Relaxed surfaces of NbP4Si2 (R3m)

Miller indices refer to the conventional cell with roughly a = 3.5 Å, c = 37.6 Å. A slab's termination, or an adsorbate's site, needn't be the most stable one. Unless it was free, the lattice is the bulk crystal's, which may come from another functional.

A (0001) slab (NbP4Si2, net moment 0.7 μB), relaxed in r2SCAN+D4:
7
Lattice="3.5156 0 0 -1.7578 3.0446 0 0 0 24.196" pbc="T T F"
P 0 0 7.387
Si 1.758 1.015 8.373
P 1.758 1.015 10.615
Nb 0 0 12.098
P 1.758 1.015 13.581
Si 1.758 1.015 15.823
P 0 0 16.809
